FrRuCl6 (R-3)

FrRuCl6 was modelled from FrOsF6 (R-3; itself a constructed crystal) by replacing Os by Ru, then replacing F by Cl.

Our DFT code relaxed the cell in PBEsol, with our DFT code's soft PAW datasets, plane waves to 480 eV, Gaussian smearing of 0.02 eV. A copy was also relaxed with the hybrid HSE06 (our DFT code), r2SCAN (our DFT code) and MS-PBEl (VASP).

Computing times, on virtual CPUs of a shared AMD EPYC server
Method | k-points | One run
PBEsol (our DFT code) | 5×5×5 | 68 s on 1 CPU
r2SCAN (our DFT code) | 5×5×5 | 60 s on 1 CPU
MS-PBEl (VASP) | 5×5×5 | not given
HSE06 (our DFT code) | 3×3×3 | 70 s on 2 CPUs
HSE12 (our DFT code) | 3×3×3 | 74 s on 2 CPUs
HSE06 (VASP) | 3×3×3 | not given
One run is the wall time to compute the 8-atom cell from scratch, at fixed geometry with those k-points, plus any analysis of its bands, orbitals and charges, which differs between methods. Semilocal runs correct the energies, forces and stresses of HSE06 (our DFT code) and HSE12 (our DFT code) for a coarse k-mesh, and a single run's time leaves them out.

MS-PBEl is a meta-GGA “made simple”, meant for molecules on metals. MS-PBEl typically makes a semiconductor's gap 0.7 eV too narrow. The HSE06 k-mesh is coarse, which can put its gap about 0.05 eV off. Bulk FrRuCl6 was computed with parallel spins. At its relaxed geometry under PBEsol, the lower of two antiparallel starts ends about 55 meV per magnetic atom lower, so the moment, gap and stability given are not the ground state's.

The crystal is trigonal (R-3). Its primitive cell in POSCAR format:
FrRuCl6
1.0
4.6917 2.7087 2.9448
-4.6917 2.7087 2.9448
0 -5.4175 2.9448
Cl Ru Fr
6 1 1
Direct
0.6917 0.8255 0.4334
0.3083 0.1745 0.5666
0.4334 0.6917 0.8255
0.5666 0.3083 0.1745
0.8255 0.4334 0.6917
0.1745 0.5666 0.3083
0.5 0.5 0.5
0 0 0

Ru has 6 Cl at 2.29 Å.

Property | PBEsol | HSE06 | r2SCAN | MS-PBEl
Band gap (eV) | 0.34 | 1.85 | 0.97 | 1.00
Formation energy (eV/atom) | −0.912 | −0.960 | −1.110 | −0.834
Spin moment per atom (μB) | 0.38 | 0.38 | 0.38 | 0.38
Volume per atom (Å³) | 28.07 | 32.20 | 29.61 | 36.50
Bulk modulus (GPa) | 10 | n/a | 11 | n/a
Harmonic-mean hole mass (m_e) | 3.02 | n/a | 2.66 | n/a
Shear modulus (GPa) | 4 | n/a | 5 | n/a

In PBEsol the valence edge is mainly Cl p and Ru d; the conduction edge is mainly Ru d and Cl p.

At 0 K, PBEsol finds no imaginary vibration at the zone centre.